Relaxed structures: P21/c SrBiO3(010) on Pn-3m Cu2O(110)

1 cell of SrBiO3(010) on 2 of Cu2O(110), with [100] along [1-10]; the film is strained by +1.0% and +0.0% in the plane and −0.5% along its normal. The learned potential PET-MAD placed the film on the substrate, for up to three pairs of terminations. DFT then relaxed up to 6 Å on each side of the interface, with the rest of the substrate held and the rest of the film rigid, and the same atoms of each slab alone.

The interface (16 Bi, 64 Cu, 80 O and 16 Sr atoms), relaxed in r2SCAN+rVV10:
176
Lattice="0 5.996 0 -8.4796 0 0 0 0 60.48" pbc="T T F"
Cu -6.662 3.002 6.63
Cu -2.422 3.002 6.63
O -6.235 0.005 7.312
O -1.995 0.005 7.312
O -8.43 3.002 7.283
O -4.191 3.002 7.283
Cu -5.117 1.411 7.441
Cu -0.877 1.411 7.441
Cu -5.115 4.595 7.445
Cu -0.875 4.595 7.445
Cu -7.337 0.005 8.759
Cu -3.097 0.005 8.759
Cu -7.556 2.997 8.946
Cu -3.316 2.997 8.946
O -8.429 0.005 10.259
O -4.189 0.005 10.259
Cu -5.24 1.518 10.302
Cu -1 1.518 10.302
O -6.327 3.004 10.325
O -2.087 3.004 10.325
Cu -5.236 4.486 10.297
Cu -0.996 4.486 10.297
Cu -7.42 0 11.781
Cu -3.18 0 11.781
Cu -7.42 2.998 11.781
Cu -3.18 2.998 11.781
O -6.36 0 13.28
O -2.12 0 13.28
Cu -5.3 1.499 13.28
Cu -1.06 1.499 13.28
O -4.24 2.998 13.28
O 0 2.998 13.28
Cu -5.3 4.497 13.28
Cu -1.06 4.497 13.28
Cu -7.42 0 14.779
Cu -3.18 0 14.779
Cu -7.42 2.998 14.779
Cu -3.18 2.998 14.779
O -4.24 0 16.278
O 0 0 16.278
Cu -5.3 1.499 16.278
Cu -1.06 1.499 16.278
O -6.36 2.998 16.278
O -2.12 2.998 16.278
Cu -5.3 4.497 16.278
Cu -1.06 4.497 16.278
Cu -7.42 0 17.777
Cu -3.18 0 17.777
Cu -7.42 2.998 17.777
Cu -3.18 2.998 17.777
O -6.36 0 19.276
O -2.12 0 19.276
Cu -5.3 1.499 19.276
Cu -1.06 1.499 19.276
O -4.24 2.998 19.276
O 0 2.998 19.276
Cu -5.3 4.497 19.276
Cu -1.06 4.497 19.276
Cu -7.42 0 20.775
Cu -3.18 0 20.775
Cu -7.42 2.998 20.775
Cu -3.18 2.998 20.775
O -4.24 0 22.274
O 0 0 22.274
Cu -5.3 1.499 22.274
Cu -1.06 1.499 22.274
O -6.36 2.998 22.274
O -2.12 2.998 22.274
Cu -5.3 4.497 22.274
Cu -1.06 4.497 22.274
Cu -7.42 0 23.773
Cu -3.18 0 23.773
Cu -7.42 2.998 23.773
Cu -3.18 2.998 23.773
O -6.265 0.003 25.184
O -2.075 0 25.221
Cu -5.223 1.51 25.238
Cu -1.016 1.501 25.227
Cu -5.225 4.491 25.244
Cu -1.018 4.492 25.231
O -8.433 2.997 25.293
O -4.163 3.001 25.318
Cu -7.482 0.009 26.556
Cu -3.282 0.011 26.614
Cu -7.491 2.986 26.888
Cu -3.243 2.984 26.925
O -0.273 5.98 27.871
O -4.489 5.992 28.009
Cu -5.564 1.495 28.129
Cu -1.317 1.492 28.094
Cu -1.29 4.442 28.058
Cu -5.548 4.475 28.108
O -6.545 2.988 28.44
O -2.289 2.976 28.476
Cu -7.54 5.876 29.242
Cu -3.119 5.879 29.236
O -2.175 5.737 30.759
O -6.78 5.766 30.849
Bi -6.661 3.664 31.626
Bi -2.362 3.687 31.573
Sr -4.568 0.502 31.873
Sr -0.315 0.656 32.11
O -0.277 3.163 32.118
O -4.499 4.11 32.08
O -2.789 1.724 33.117
O -6.238 1.834 33.157
O -6.94 4.776 33.52
O -2.047 4.791 33.526
Sr -4.499 3.438 34.428
O -0.319 1.024 34.613
Bi -6.636 0.52 34.79
Bi -2.404 0.508 34.764
Sr -0.256 3.542 34.799
O -4.468 5.92 34.962
O -2.856 2.213 35.907
O -6.166 2.372 36.029
O -1.923 5.373 36.477
O -7.092 5.215 36.606
Sr -4.535 0.569 37.481
O -0.181 2.885 37.528
Bi -6.649 3.495 37.777
Bi -2.409 3.497 37.777
O -4.638 4.103 38.028
Sr -0.283 0.427 38.07
O -6.202 1.778 38.949
O -2.892 1.621 39.073
O -7.137 4.614 39.526
O -1.965 4.776 39.648
Sr -4.526 3.422 40.528
O -0.397 1.105 40.571
Bi -6.65 0.495 40.821
Bi -2.409 0.497 40.821
Sr -0.297 3.565 41.116
O -4.421 5.883 41.067
O -2.856 2.213 41.997
O -6.166 2.372 42.12
O -1.923 5.373 42.568
O -7.092 5.215 42.696
Sr -4.535 0.569 43.572
O -0.181 2.885 43.618
Bi -6.649 3.495 43.867
Bi -2.409 3.497 43.868
O -4.638 4.103 44.118
Sr -0.283 0.427 44.161
O -6.202 1.778 45.039
O -2.892 1.621 45.164
O -7.137 4.614 45.617
O -1.965 4.776 45.738
Sr -4.526 3.422 46.618
O -0.397 1.105 46.661
Bi -6.65 0.495 46.911
Bi -2.409 0.497 46.912
Sr -0.297 3.565 47.206
O -4.421 5.883 47.158
O -2.856 2.213 48.088
O -6.166 2.372 48.21
O -1.923 5.373 48.658
O -7.092 5.215 48.787
Sr -4.622 0.492 49.646
O -0.214 2.83 49.667
Bi -2.433 3.469 49.928
Bi -6.691 3.465 49.973
Sr -0.24 0.387 50.264
O -4.659 4.013 50.251
O -2.791 1.49 50.928
O -6.342 1.606 51.111
O -7.225 4.609 51.592
O -2.1 4.86 51.997
Bi -2.487 0.765 52.817
O -0.392 1.054 52.757
Sr -4.58 3.721 52.846
Bi -6.612 0.828 53.132
O -4.438 0.165 53.204
Sr -0.299 3.535 53.194
O -2.605 2.539 53.782
O -6.548 2.723 53.874

The strained slab of P21/c SrBiO3(010) alone (16 Bi, 48 O and 16 Sr atoms), relaxed in r2SCAN+rVV10:
80
Lattice="0 5.996 0 -8.4796 0 0 0 0 38.4" pbc="T T F"
O -2.285 5.726 7.662
O -6.836 5.541 7.758
Sr -4.519 0.556 8.331
O -0.189 3.163 8.383
Bi -2.367 3.832 8.409
Sr -0.331 0.726 8.717
Bi -6.711 3.776 8.724
O -4.613 4.112 8.819
O -6.304 1.889 9.525
O -2.971 1.621 9.952
O -2.089 4.615 10.421
O -7.021 4.512 10.607
O -0.403 1.028 11.293
Sr -4.472 3.392 11.274
Bi -6.655 0.474 11.624
Bi -2.442 0.477 11.572
Sr -0.37 3.497 11.886
O -4.44 5.828 11.888
O -2.844 2.226 12.76
O -6.154 2.385 12.883
O -1.911 5.386 13.331
O -7.08 5.228 13.459
Sr -4.522 0.582 14.335
O -0.169 2.898 14.381
Bi -6.637 3.508 14.63
Bi -2.397 3.51 14.63
Sr -0.271 0.441 14.924
O -4.626 4.116 14.881
O -6.189 1.791 15.802
O -2.88 1.634 15.926
O -7.125 4.627 16.38
O -1.953 4.789 16.501
O -0.385 1.118 17.424
Sr -4.514 3.435 17.381
Bi -6.638 0.508 17.674
Bi -2.397 0.51 17.674
O -4.409 5.896 17.921
Sr -0.285 3.578 17.969
O -2.844 2.226 18.851
O -6.154 2.385 18.973
O -1.911 5.386 19.421
O -7.08 5.228 19.549
Sr -4.522 0.582 20.425
O -0.169 2.898 20.472
Bi -6.637 3.508 20.721
Bi -2.397 3.51 20.721
Sr -0.271 0.441 21.014
O -4.626 4.116 20.972
O -6.189 1.791 21.892
O -2.88 1.634 22.017
O -7.125 4.627 22.47
O -1.953 4.789 22.591
O -0.385 1.118 23.514
Sr -4.514 3.435 23.471
Bi -6.638 0.508 23.765
Bi -2.397 0.51 23.765
O -4.409 5.896 24.011
Sr -0.285 3.578 24.059
O -2.844 2.226 24.941
O -6.154 2.385 25.064
O -1.911 5.386 25.512
O -7.08 5.228 25.64
Sr -4.61 0.505 26.499
O -0.202 2.844 26.52
Bi -6.679 3.478 26.827
Bi -2.421 3.482 26.782
Sr -0.228 0.4 27.117
O -4.647 4.026 27.104
O -2.779 1.504 27.782
O -6.33 1.619 27.965
O -7.213 4.622 28.445
O -2.088 4.873 28.85
O -0.38 1.067 29.61
Bi -2.475 0.778 29.67
Sr -4.569 3.734 29.699
Bi -6.6 0.841 29.985
Sr -0.287 3.548 30.047
O -4.426 0.178 30.057
O -2.593 2.553 30.635
O -6.536 2.736 30.727

The interface (16 Bi, 64 Cu, 80 O and 16 Sr atoms), relaxed in r2SCAN+rVV10:
176
Lattice="0 5.996 0 -8.4796 0 0 0 0 60.48" pbc="T T F"
Cu -6.662 3.002 6.613
Cu -2.422 3.002 6.613
O -6.235 0.005 7.295
O -1.995 0.005 7.295
O -8.43 3.002 7.266
O -4.191 3.002 7.266
Cu -5.117 1.411 7.424
Cu -0.877 1.411 7.424
Cu -5.115 4.595 7.428
Cu -0.875 4.595 7.428
Cu -7.337 0.005 8.742
Cu -3.097 0.005 8.742
Cu -7.556 2.997 8.929
Cu -3.316 2.997 8.929
O -8.429 0.005 10.242
O -4.189 0.005 10.242
Cu -5.24 1.518 10.285
Cu -1 1.518 10.285
O -6.327 3.004 10.309
O -2.087 3.004 10.309
Cu -5.236 4.486 10.28
Cu -0.996 4.486 10.28
Cu -7.42 0 11.764
Cu -3.18 0 11.764
Cu -7.42 2.998 11.764
Cu -3.18 2.998 11.764
O -6.36 0 13.263
O -2.12 0 13.263
Cu -5.3 1.499 13.263
Cu -1.06 1.499 13.263
O -4.24 2.998 13.263
O 0 2.998 13.263
Cu -5.3 4.497 13.263
Cu -1.06 4.497 13.263
Cu -7.42 0 14.762
Cu -3.18 0 14.762
Cu -7.42 2.998 14.762
Cu -3.18 2.998 14.762
O -4.24 0 16.261
O 0 0 16.261
Cu -5.3 1.499 16.261
Cu -1.06 1.499 16.261
O -6.36 2.998 16.261
O -2.12 2.998 16.261
Cu -5.3 4.497 16.261
Cu -1.06 4.497 16.261
Cu -7.42 0 17.76
Cu -3.18 0 17.76
Cu -7.42 2.998 17.76
Cu -3.18 2.998 17.76
O -6.36 0 19.259
O -2.12 0 19.259
Cu -5.3 1.499 19.259
Cu -1.06 1.499 19.259
O -4.24 2.998 19.259
O 0 2.998 19.259
Cu -5.3 4.497 19.259
Cu -1.06 4.497 19.259
Cu -7.42 0 20.758
Cu -3.18 0 20.758
Cu -7.42 2.998 20.758
Cu -3.18 2.998 20.758
O -4.24 0 22.257
O 0 0 22.257
Cu -5.3 1.499 22.257
Cu -1.06 1.499 22.257
O -6.36 2.998 22.257
O -2.12 2.998 22.257
Cu -5.3 4.497 22.257
Cu -1.06 4.497 22.257
Cu -7.42 0 23.756
Cu -3.18 0 23.756
Cu -7.42 2.998 23.756
Cu -3.18 2.998 23.756
O -6.279 0.042 25.168
Cu -5.253 1.546 25.168
Cu -5.245 4.539 25.178
O -2.061 5.962 25.202
Cu -0.992 1.476 25.264
O -8.375 2.964 25.343
O -4.216 3.041 25.252
Cu -1.012 4.437 25.283
Cu -3.371 0.083 26.507
Cu -7.495 5.978 26.522
Cu -3.289 2.922 26.823
Cu -7.57 2.968 27.043
O -0.265 5.857 27.813
O -4.637 0.033 27.889
Cu -1.259 4.269 28.047
Cu -1.272 1.398 28.167
Cu -5.68 1.525 28.215
Cu -5.622 4.467 28.165
O -2.402 2.83 28.379
O -6.634 3.012 28.663
Cu -3.224 5.654 28.991
Cu -7.518 5.796 29.231
O -1.815 4.99 29.905
O -0.645 1.801 30.379
Sr -2.775 2.985 30.93
O -7.317 5.475 31.058
Bi -5.036 0.022 31.393
Sr -7.311 3.038 31.448
Bi -0.958 0.105 31.53
O -3.007 0.723 31.974
O -4.808 4.061 32.116
O -1.269 4.132 32.65
O -5.574 1.048 33.179
O -0.427 1.181 33.346
O -7.264 3.622 34.075
Sr -2.906 0.047 34.323
Bi -5.078 2.98 34.327
Bi -0.817 3.024 34.416
O -2.854 2.449 34.731
Sr -7.185 0.054 34.752
O -1.256 4.747 35.594
O -4.566 4.906 35.716
O -0.322 1.91 36.164
O -5.491 1.753 36.293
Sr -2.934 3.103 37.168
O -7.06 5.418 37.215
Bi -5.048 0.033 37.464
Bi -0.808 0.034 37.464
O -3.037 0.641 37.715
Sr -7.162 2.961 37.757
O -4.601 4.312 38.636
O -1.291 4.154 38.76
O -5.536 1.152 39.214
O -0.364 1.314 39.335
Sr -2.925 5.956 40.215
O -7.276 3.639 40.258
Bi -5.05 3.028 40.508
Bi -0.808 3.031 40.508
Sr -7.176 0.103 40.803
O -2.82 2.42 40.754
O -1.256 4.747 41.684
O -4.566 4.906 41.807
O -0.322 1.91 42.255
O -5.491 1.753 42.383
Sr -2.934 3.103 43.259
O -7.06 5.418 43.305
Bi -5.048 0.033 43.554
Bi -0.808 0.034 43.555
O -3.037 0.641 43.805
Sr -7.162 2.961 43.848
O -4.601 4.312 44.726
O -1.291 4.154 44.85
O -5.536 1.152 45.304
O -0.364 1.314 45.425
O -7.276 3.639 46.348
Sr -2.925 5.956 46.305
Bi -5.05 3.028 46.598
Bi -0.808 3.031 46.599
O -2.82 2.42 46.845
Sr -7.176 0.103 46.893
O -1.256 4.747 47.775
O -4.566 4.906 47.897
O -0.322 1.91 48.345
O -5.491 1.753 48.474
O -7.12 5.407 49.274
Sr -2.985 2.993 49.478
Bi -5.111 0.011 49.616
Bi -0.818 5.888 49.642
Sr -7.135 2.984 49.903
O -3.075 0.438 49.975
O -4.923 4.134 50.634
O -0.938 3.879 50.664
O -5.632 1.179 51.254
O -3.059 2.832 52.106
O -0.668 1.187 52.401
O -7.142 3.655 52.422
Sr -3.225 0.455 52.575
Bi -5.059 3.278 52.631
Bi -0.917 3.219 52.676
Sr -6.853 0.233 53.119
O -4.785 4.984 53.612
O -5.093 1.725 53.893

The strained slab of P21/c SrBiO3(010) alone (16 Bi, 48 O and 16 Sr atoms), relaxed in r2SCAN+rVV10:
80
Lattice="0 5.996 0 -8.4796 0 0 0 0 38.4" pbc="T T F"
O -0.834 4.726 7.33
O -0.533 1.98 7.623
Sr -2.596 3.235 8.117
Bi -5.142 0.216 8.572
Bi -0.809 0.27 8.599
Sr -7.455 3.454 8.681
O -2.895 0.647 8.805
O -4.878 4.181 8.861
O -7.283 5.835 9.13
O -1.358 4.201 9.975
O -5.17 0.899 10.568
O -0.678 1.154 10.588
O -7.299 3.444 11.268
Sr -2.885 5.989 11.331
Bi -5.045 2.906 11.6
Bi -0.86 3.017 11.622
Sr -7.218 0.008 11.759
O -2.875 2.413 11.955
O -1.245 4.754 12.762
O -4.555 4.913 12.884
O -0.312 1.918 13.332
O -5.481 1.76 13.46
Sr -2.923 3.11 14.336
O -7.049 5.426 14.383
Bi -5.037 0.04 14.632
Bi -0.797 0.042 14.632
O -3.027 0.648 14.883
Sr -7.152 2.968 14.925
O -4.59 4.319 15.803
O -1.281 4.162 15.928
O -5.526 1.159 16.381
O -0.354 1.321 16.502
O -7.265 3.646 17.425
Sr -2.914 5.963 17.383
Bi -5.039 3.036 17.676
Bi -0.798 3.038 17.676
O -2.809 2.428 17.922
Sr -7.166 0.11 17.971
O -1.245 4.754 18.852
O -4.555 4.913 18.975
O -0.312 1.918 19.423
O -5.481 1.76 19.551
Sr -2.923 3.11 20.426
O -7.049 5.426 20.473
Bi -5.037 0.04 20.722
Bi -0.797 0.042 20.722
O -3.027 0.648 20.973
Sr -7.152 2.968 21.016
O -4.59 4.319 21.894
O -1.281 4.162 22.018
O -5.526 1.159 22.472
O -0.354 1.321 22.593
O -7.265 3.646 23.516
Sr -2.914 5.963 23.473
Bi -5.039 3.036 23.766
Bi -0.798 3.038 23.766
O -2.809 2.428 24.012
Sr -7.166 0.11 24.061
O -1.245 4.754 24.943
O -4.555 4.913 25.065
O -0.312 1.918 25.513
O -5.481 1.76 25.641
O -7.11 5.414 26.442
Sr -2.974 3 26.646
Bi -5.101 0.018 26.783
Bi -0.808 5.895 26.81
O -3.065 0.445 27.143
Sr -7.125 2.992 27.071
O -0.928 3.886 27.832
O -4.912 4.142 27.802
O -5.622 1.186 28.422
O -3.049 2.839 29.274
O -0.657 1.194 29.569
O -7.132 3.663 29.59
Sr -3.215 0.463 29.742
Bi -0.906 3.226 29.843
Bi -5.048 3.285 29.799
Sr -6.843 0.24 30.287
O -4.775 4.992 30.779
O -5.083 1.733 31.061
